Relaxed structures: Fm-3m Ag(111) on P63/mcm Ta5N6(0001)

3 cells of Ag(111) on 1 of Ta5N6(0001), with [11-2] along [11-20]; the film is strained by +3.5% and +3.5% in the plane and −2.6% along its normal. The learned potential PET-MAD placed the film on the substrate, for up to three pairs of terminations. DFT then relaxed up to 6 Å on each side of the interface, with the rest of the substrate held and the rest of the film rigid, and the same atoms of each slab alone.

The interface (Ag15N18Ta15), relaxed in r2SCAN+rVV10:
48
Lattice="5.175 0 0 -2.5875 4.4817 0 0 0 40.32" pbc="T T F"
Ta 2.588 1.488 6.929
N 1.764 0.04 7.844
N 4.256 1.503 7.841
N 1.747 2.931 7.836
Ta 0.806 1.477 9.191
Ta -1.711 3.041 9.193
Ta 0.904 4.438 9.192
N 1.746 0.013 10.512
N 4.288 1.503 10.513
N 1.727 2.959 10.513
Ta 2.589 1.491 11.78
Ta -0.003 2.984 11.765
N 3.413 0 13.057
N 0.881 1.526 13.057
N -1.706 2.956 13.057
Ta 1.676 0 14.395
Ta -0.838 1.451 14.395
Ta 1.75 3.03 14.395
N 3.413 0 15.733
N 0.881 1.526 15.733
N -1.706 2.956 15.733
Ta 2.588 1.493 17.033
Ta -0.003 2.988 16.98
N 1.749 0.011 18.221
N 4.288 1.511 18.22
N 1.72 2.962 18.216
Ta 0.797 1.475 19.565
Ta -1.714 3.053 19.564
Ta 0.91 4.438 19.566
N 1.77 0.051 20.872
N 4.247 1.514 20.876
N 1.739 2.928 20.877
Ta 2.586 1.499 21.881
Ag 4.296 1.493 24.209
Ag 1.7 2.991 24.203
Ag -0.889 4.473 24.198
Ag 3.439 0.002 26.503
Ag 0.838 1.505 26.503
Ag -1.735 3.011 26.506
Ag 5.159 0.012 28.78
Ag 2.571 1.506 28.78
Ag -0.016 3 28.78
Ag 1.71 0.009 31.066
Ag 4.297 1.503 31.066
Ag 1.71 2.997 31.066
Ag 3.434 0.012 33.352
Ag 0.847 1.506 33.352
Ag 3.434 3 33.352

The strained slab of Fm-3m Ag(111) alone (Ag15), relaxed in r2SCAN+rVV10:
15
Lattice="5.175 0 0 -2.5875 4.4817 0 0 0 22.4" pbc="T T F"
Ag 1.696 0 6.667
Ag 4.283 1.493 6.667
Ag 1.696 2.987 6.667
Ag 3.426 0.006 8.925
Ag 0.839 1.5 8.924
Ag 3.427 2.994 8.925
Ag 5.149 0.002 11.197
Ag 2.562 1.496 11.197
Ag -0.025 2.99 11.197
Ag 4.288 1.494 13.482
Ag 1.7 2.987 13.482
Ag -0.887 4.481 13.482
Ag 3.425 0.002 15.768
Ag 0.837 1.496 15.768
Ag 3.425 2.99 15.768
